Relaxed surfaces of TaV2C2 (R-3m)

Miller indices refer to the conventional cell with roughly a = 3.0 Å, c = 21.1 Å. A slab's termination, or an adsorbate's site, needn't be the most stable one. Unless it was free, the lattice is the bulk crystal's, which may come from another functional.

A (01-15) slab (12 C, 6 Ta and 12 V atoms), relaxed in r2SCAN:
30
Lattice="3.0199 0 0 1.51 8.2534 0 0 0 26.4372" pbc="T T F"
C 3.021 1.165 7.612
C 3.021 4.376 7.575
Ta 1.511 2.791 7.74
V 1.512 5.648 7.791
V 3.02 8.131 7.953
V 3.022 4.285 9.77
Ta 3.02 1.375 9.918
C 1.511 2.961 9.863
C 3.02 8.009 9.909
V 1.508 6.646 10.079
V 1.512 2.904 11.923
C 3.02 1.584 12.102
C 1.51 6.605 12.127
Ta 3.02 8.22 12.108
V 3.018 5.281 12.284
V 3.022 1.523 14.153
C 1.51 0.199 14.31
C 3.019 5.221 14.335
Ta 1.51 6.838 14.329
V 1.508 3.9 14.514
V 1.512 0.158 16.358
Ta 3.02 5.43 16.519
C 1.51 7.049 16.528
C 1.509 3.843 16.574
V 3.017 2.519 16.667
V 1.51 6.927 18.484
V 1.508 1.156 18.646
Ta 1.509 4.014 18.697
C 3.019 5.639 18.825
C 3.019 2.429 18.862

A (0001) slab (4 C, 2 Ta and 4 V atoms), relaxed in r2SCAN:
10
Lattice="3.0199 0 0 -1.51 2.6153 0 0 0 26.6955" pbc="T T F"
V 0 0 7.513
C 1.51 0.872 8.446
Ta 0 1.744 9.855
C 0 0 11.219
V 1.51 0.872 12.247
V 0 1.744 14.449
C 0 0 15.476
Ta 1.51 0.872 16.84
C 0 1.744 18.25
V 0 0 19.182

A (01-18) slab (12 C, 6 Ta and 12 V atoms), relaxed in r2SCAN:
30
Lattice="3.0199 0 0 0 9.8873 0 0 0 25.074" pbc="T T F"
C 1.51 4.679 7.499
V 0 3.394 7.572
Ta 0 6.252 7.991
C 1.51 7.822 8.172
V 0 9.039 8.629
V 1.51 1.385 9.333
C 0 2.758 9.397
Ta 1.51 4.362 9.79
C 0 5.932 10.096
V 1.51 7.243 10.299
V 0 9.463 11.14
C 1.51 0.928 11.255
Ta 0 2.509 11.608
C 1.51 4.083 11.958
V 0 5.412 12.092
V 1.51 7.647 12.982
C 0 8.976 13.116
Ta 1.51 0.662 13.466
C 0 2.244 13.819
V 1.51 3.596 13.934
V 0 5.816 14.775
C 1.51 7.127 14.978
Ta 0 8.697 15.284
C 1.51 0.414 15.677
V 0 1.786 15.741
V 1.51 4.02 16.445
C 0 5.237 16.902
Ta 1.51 6.807 17.083
V 1.51 9.665 17.502
C 0 8.38 17.575

A (0 1 -1 11) slab (14 C, 7 Ta and 14 V atoms), relaxed in r2SCAN:
35
Lattice="3.0199 0 0 1.51 11.8776 0 0 0 25.9664" pbc="T T F"
V 3.02 2.867 7.582
C 1.51 4.134 7.718
Ta 3.02 5.598 8.463
C 1.51 7.114 8.88
V 1.51 0.607 9.042
C 3.02 1.881 9.283
V 3.02 8.232 9.521
Ta 1.51 3.423 9.921
C 3.02 4.93 10.48
V 1.51 10.341 10.565
C 3.02 11.665 10.819
V 1.51 6.196 10.893
Ta 3.02 1.315 11.441
C 1.51 2.812 12.028
V 3.02 8.266 12.063
V 3.02 4.114 12.373
C 1.51 9.584 12.392
Ta 3.02 11.086 12.983
C 3.02 0.711 13.575
V 1.51 6.181 13.594
V 1.51 2.029 13.903
C 3.02 7.482 13.939
Ta 1.51 8.98 14.526
V 3.02 4.099 15.074
C 3.02 10.508 15.147
V 1.51 11.832 15.401
C 1.51 5.365 15.486
Ta 3.02 6.872 16.045
V 1.51 2.063 16.445
C 1.51 8.414 16.684
V 3.02 9.688 16.925
C 3.02 3.18 17.087
Ta 1.51 4.697 17.503
C 3.02 6.161 18.248
V 1.51 7.427 18.385
